Relaxed surfaces of CdCrO4 (I41/a)

Miller indices refer to the conventional cell with roughly a = 5.0 Å, c = 11.5 Å. A slab's termination, or an adsorbate's site, needn't be the most stable one. Unless it was free, the lattice is the bulk crystal's, which may come from another functional.

A (001) slab (4 Cd, 4 Cr and 16 O atoms), relaxed in r2SCAN:
24
Lattice="4.9459 0 0 0 4.9459 0 0 0 24.8109" pbc="T T F"
O 0.781 0.111 7.114
O 4.164 2.362 7.114
Cr 0 1.236 7.997
Cd 2.473 3.709 8.189
O 3.753 0.481 8.897
O 1.192 1.992 8.897
O 3.74 3 10.089
O 1.206 4.419 10.089
Cd 2.473 1.236 10.919
Cr 0 3.709 10.972
O 0.686 2.506 11.861
O 4.259 4.913 11.861
O 3.159 2.506 12.95
O 1.786 4.913 12.95
Cr 2.473 3.709 13.839
Cd 0 1.236 13.892
O 1.267 3 14.722
O 3.679 4.419 14.722
O 1.281 0.481 15.914
O 3.665 1.992 15.914
Cd 0 3.709 16.621
Cr 2.473 1.236 16.814
O 3.254 0.111 17.697
O 1.692 2.362 17.697

A (112) slab (8 Cd, 8 Cr and 32 O atoms), relaxed in r2SCAN:
48
Lattice="6.7369 0 0 0 6.9945 0 0 0 26.5502" pbc="T T F"
O 3.001 0.783 7.105
O 6.471 0.311 7.875
O 1.696 5.567 8.233
O 5.946 4.642 8.424
Cr 3.334 1.043 8.612
O 4.359 2.398 8.68
Cr 0.194 5.985 8.704
Cd 6.637 2.447 8.899
Cd 3.597 4.521 8.953
O 4.016 6.701 9.324
O 1.913 1.452 9.416
O 1.546 3.938 10.247
O 0.124 6.411 10.321
O 4.539 3.982 10.984
O 6.483 2.201 11.176
O 4.064 1.297 11.579
Cd 1.71 0.86 11.705
Cr 5.021 2.622 11.799
Cr 1.683 4.369 11.813
Cd 5.079 6.147 11.761
O 2.667 5.712 11.855
O 0.239 4.758 12.517
O 2.283 3.049 12.601
O 6.58 0.505 13.156
O 5.078 2.992 13.394
O 2.638 0.448 13.949
O 4.682 5.734 14.033
O 2.255 4.779 14.696
Cr 3.239 6.122 14.737
Cr 6.638 0.876 14.751
Cd 3.211 2.637 14.845
Cd 6.579 4.345 14.789
O 0.858 2.201 14.971
O 5.175 1.297 15.374
O 0.383 6.51 15.566
O 4.798 4.081 16.229
O 3.376 6.553 16.303
O 3.008 2.045 17.134
O 0.906 3.791 17.226
Cd 1.324 5.971 17.598
Cd 5.021 1.05 17.651
Cr 4.727 4.507 17.846
O 0.562 1.099 17.87
Cr 1.588 2.454 17.938
O 5.712 5.85 18.126
O 3.226 4.925 18.318
O 5.187 3.187 18.675
O 1.92 2.715 19.445

A (110) slab (8 Cd, 8 Cr and 32 O atoms), relaxed in r2SCAN:
48
Lattice="6.7369 0 0 -3.1059 5.9782 0 0 0 29.2783" pbc="T T F"
O 0.425 0.773 7.371
O 2.916 1.185 7.975
Cr 1.544 0.352 8.388
O -1.404 4.644 8.443
Cd 3.746 3.101 8.672
O 2.578 5.045 9.003
O 5.037 1.562 9.736
O 1.09 0.945 9.914
Cr 1.935 5.927 10.191
Cd 0.101 2.94 10.422
O 0.441 5.266 10.496
O 2.473 3.115 10.75
O -1.802 3.664 11.525
O 2.829 5.833 11.583
Cd -1.429 5.967 11.918
Cr 3.497 2.973 12.019
O 3.598 1.366 12.35
O 0.714 2.162 12.532
O 0.042 4.586 13.343
O 2.977 3.753 13.369
Cd 5.048 0 13.733
Cr 0.118 3.002 13.811
O 0.74 0.08 14.135
O 5.391 2.326 14.168
O 3.161 0.663 15.111
O 1.076 2.909 15.143
Cd 3.505 2.99 15.545
Cr -1.408 5.965 15.467
O -1.333 4.381 15.935
O 2.47 5.214 15.909
O 1.102 0.828 16.747
O 4.955 1.623 16.929
Cr 5.056 0.017 17.259
Cd 0.139 3 17.36
O 2.617 3.135 17.695
O 0.511 5.303 17.754
O 2.973 5.852 18.529
O -1.731 3.701 18.782
Cd 1.715 0.049 18.856
Cr 3.512 3.04 19.088
O 0.725 2.044 19.364
O 3.515 1.427 19.543
O 2.868 3.922 20.275
Cd 1.701 5.867 20.606
O 0.114 4.323 20.836
Cr 0.271 2.637 20.89
O 5.637 1.805 21.303
O 1.391 2.216 21.907

A (114) slab (10 Cd, 10 Cr and 40 O atoms), relaxed in r2SCAN with the first 28 atoms held:
60
Lattice="6.9945 0 0 3.4972 9.0597 0 0 0 27.4565" pbc="T T F"
O 1.294 2.459 11.396
O 7.482 7.014 11.376
O 5.701 3.901 11.615
O 10.005 8.405 11.635
O 3.952 1.861 11.888
O 4.759 6.366 11.909
Cr 4.372 4.77 12.061
Cd 7.869 4.77 12.061
Cd 6.12 7.95 13.173
Cr 9.617 7.95 13.173
O 6.54 1.798 13.345
O 9.23 6.353 13.325
O 3.984 4.314 13.598
O 8.288 8.818 13.619
O 2.203 1.201 13.837
O 6.507 5.705 13.858
O 8.256 3.666 14.132
O 3.952 8.221 14.111
Cr 0.874 2.07 14.284
Cd 4.372 2.07 14.284
Cd 2.623 5.25 15.395
Cr 6.12 5.25 15.395
O 5.733 3.653 15.547
O 6.54 8.158 15.568
O 7.482 1.614 15.821
O 4.791 6.118 15.842
O 3.01 3.005 16.081
O 9.198 7.56 16.06
O 6.631 4.142 7.134
Cr 6.243 4.098 8.657
O 4.827 5.051 8.916
O 6.712 7.269 8.854
Cd 2.703 4.458 8.966
O 5.956 2.544 9.053
O 9.426 6.769 9.31
O 2.91 2.188 9.39
O 7.575 4.607 9.556
O 4.764 0.038 9.842
Cd 4.631 7.235 9.821
Cr 7.982 7.52 9.846
O 2.129 0.031 10.893
Cr 2.615 1.622 10.886
Cd 6.072 1.582 11.061
O 3.019 4.52 11.167
O 7.473 5.499 16.29
Cd 4.42 8.437 16.396
O 4.865 0.929 16.564
Cr 7.877 8.397 16.57
O 2.23 0.922 17.614
Cr 2.51 2.499 17.611
Cd 5.861 2.784 17.635
O 2.916 5.412 17.901
O 8.06 3.25 18.146
O 7.582 7.831 18.066
O 4.535 7.475 18.403
O 5.664 4.968 18.541
Cd 7.789 5.561 18.491
O 3.78 2.751 18.603
Cr 4.249 5.921 18.8
O 3.861 5.878 20.322
